Relaxed structures: Fm-3m TiN(100) on I4/mcm Co2B(110)

5 cells of TiN(100) on 3 of Co2B(110), with [001] along [001]; the film is strained by +0.3% and −1.5% in the plane and +0.4% along its normal. The learned potential PET-MAD placed the film on the substrate, for up to three pairs of terminations. DFT then relaxed up to 6 Å on each side of the interface, with the rest of the substrate held and the rest of the film rigid, and the same atoms of each slab alone.

The strained slab of Fm-3m TiN(100) alone (30 N and 30 Ti atoms), relaxed in r2SCAN+rVV10:
60
Lattice="2.2117 3.6217 0 -10.002 3.6217 0 0 0 24" pbc="T T F"
N -1.904 1.169 6.662
N 0.981 1.894 6.662
N -5.463 3.342 6.662
N -2.578 4.067 6.662
N -6.136 6.24 6.662
Ti -0.125 0.083 6.837
Ti -3.684 2.256 6.837
Ti -0.799 2.98 6.837
Ti -7.242 4.429 6.837
Ti -4.357 5.153 6.837
N -0.125 0.083 8.816
N -3.684 2.256 8.816
N -0.798 2.981 8.816
N -7.242 4.429 8.816
N -4.357 5.154 8.816
Ti -1.904 1.17 8.863
Ti 0.981 1.894 8.863
Ti -5.463 3.343 8.863
Ti -2.578 4.067 8.863
Ti -6.136 6.24 8.863
Ti -0.125 0.084 10.914
Ti -3.683 2.256 10.914
Ti -0.799 2.98 10.914
Ti -7.242 4.429 10.914
Ti -4.357 5.154 10.914
N -1.905 1.169 10.974
N 0.981 1.894 10.974
N -5.463 3.343 10.974
N -2.578 4.067 10.974
N -6.136 6.24 10.975
N -0.124 0.083 13.047
N -3.682 2.256 13.047
N -0.797 2.981 13.047
N -7.241 4.429 13.047
N -4.356 5.154 13.047
Ti -1.905 1.17 13.078
Ti 0.98 1.895 13.078
Ti -5.464 3.343 13.078
Ti -2.579 4.068 13.078
Ti -6.137 6.241 13.078
Ti -0.126 0.083 15.162
N -1.903 1.17 15.182
N 0.982 1.894 15.182
Ti -3.684 2.256 15.162
Ti -0.799 2.98 15.162
N -5.462 3.343 15.182
N -2.577 4.067 15.182
Ti -7.243 4.429 15.162
Ti -4.358 5.153 15.162
N -6.135 6.24 15.182
Ti -1.903 1.169 17.169
Ti 0.982 1.893 17.169
Ti -5.461 3.342 17.169
Ti -2.576 4.066 17.169
Ti -6.135 6.239 17.169
N -0.122 0.085 17.358
N -3.68 2.258 17.358
N -0.795 2.982 17.358
N -7.239 4.431 17.358
N -4.354 5.155 17.358

The interface (24 B, 48 Co, 30 N and 30 Ti atoms), relaxed in r2SCAN+rVV10:
132
Lattice="2.2117 3.6217 0 -10.002 3.6217 0 0 0 40.32" pbc="T T F"
Co -3.449 2.106 7.432
Co 0.622 2.106 7.432
Co -5.447 3.326 7.432
Co -1.376 3.326 7.432
Co -5.309 5.728 7.432
Co -7.307 6.948 7.432
Co -1.483 0.905 8.603
Co -7.414 4.527 8.603
Co -3.342 4.527 8.603
B 0.553 0.905 9.169
B -6.484 2.716 9.169
B -2.413 2.716 9.169
B 1.659 2.716 9.169
B -5.378 4.527 9.169
B -1.307 4.527 9.169
Co -4.448 2.716 9.736
Co -0.377 2.716 9.736
Co -6.308 6.338 9.736
Co -0.484 0.295 10.907
Co -2.482 1.516 10.907
Co -6.414 3.917 10.907
Co -2.343 3.917 10.907
Co -8.412 5.137 10.907
Co -4.341 5.137 10.907
Co -4.448 2.716 12.077
Co -0.377 2.716 12.077
Co -6.308 6.338 12.077
B 0.553 0.905 12.644
B -6.484 2.716 12.644
B -2.413 2.716 12.644
B 1.659 2.716 12.644
B -5.378 4.527 12.644
B -1.307 4.527 12.644
Co -1.483 0.905 13.211
Co -7.414 4.527 13.211
Co -3.342 4.527 13.211
Co -3.449 2.106 14.381
Co 0.622 2.106 14.381
Co -5.447 3.326 14.381
Co -1.376 3.326 14.381
Co -5.309 5.728 14.381
Co -7.307 6.948 14.381
Co -7.415 4.528 15.524
Co -1.491 0.91 15.556
Co -3.342 4.526 15.553
B 0.555 0.912 16.118
B -6.488 2.708 16.125
B -2.413 2.728 16.137
B 1.654 2.711 16.118
B -5.373 4.534 16.126
B -1.319 4.521 16.138
Co -4.443 2.712 16.711
Co -0.386 2.722 16.706
Co -6.31 6.339 16.689
Co -0.468 0.286 17.838
Co -6.424 3.921 17.825
Co -8.413 5.137 17.847
Co -2.497 1.523 17.879
Co -2.36 3.925 17.908
Co -4.363 5.148 17.88
Co -0.402 2.73 19.042
Co -4.415 2.693 19.067
Co -6.322 6.344 19.053
B -6.457 2.837 19.544
B -5.476 4.445 19.542
B -9.385 4.603 19.57
B -8.384 6.243 19.573
B -2.408 2.765 19.694
B -1.35 4.497 19.693
Co -1.437 0.875 20.028
Co -3.514 4.628 20.194
Co -7.402 4.517 20.277
Ti 0.838 1.969 21.831
Ti -5.421 3.301 21.786
N -4.344 5.132 22.106
Ti -6.207 6.27 22.089
Ti -1.978 1.2 22.207
N -7.279 4.438 22.164
N -0.151 0.086 22.272
Ti -2.548 4.034 22.265
N -3.712 2.259 22.366
N -0.837 2.989 22.364
Ti -7.278 4.436 24.233
N -6.166 6.243 24.228
Ti -0.145 0.081 24.301
N 0.955 1.895 24.301
N -5.505 3.353 24.274
N -2.616 4.075 24.339
Ti -4.398 5.162 24.297
N -1.934 1.173 24.351
Ti -3.75 2.281 24.38
Ti -0.803 2.967 24.397
Ti -2.625 4.081 26.444
N -7.279 4.436 26.418
N -4.401 5.165 26.445
Ti -6.169 6.245 26.41
N -0.157 0.086 26.464
Ti -1.932 1.172 26.466
Ti 0.952 1.895 26.464
N -3.727 2.267 26.488
N -0.829 2.983 26.497
Ti -5.513 3.358 26.455
Ti -0.163 0.09 28.592
N -1.94 1.176 28.561
N 0.945 1.901 28.561
Ti -3.721 2.263 28.592
Ti -0.836 2.987 28.592
N -5.499 3.349 28.561
N -2.613 4.074 28.561
Ti -7.28 4.436 28.592
Ti -4.395 5.161 28.592
N -6.172 6.247 28.561
N -0.161 0.09 30.696
Ti -1.942 1.176 30.676
Ti 0.943 1.9 30.676
N -3.719 2.263 30.696
N -0.834 2.987 30.696
Ti -5.501 3.349 30.676
Ti -2.616 4.073 30.676
N -7.278 4.436 30.696
N -4.393 5.16 30.696
Ti -6.174 6.246 30.676
Ti -0.161 0.089 32.683
Ti -3.719 2.262 32.683
Ti -0.834 2.986 32.683
Ti -7.277 4.435 32.683
Ti -4.392 5.159 32.683
N -1.938 1.178 32.873
N 0.947 1.902 32.873
N -5.497 3.351 32.873
N -2.611 4.075 32.873
N -6.17 6.248 32.873
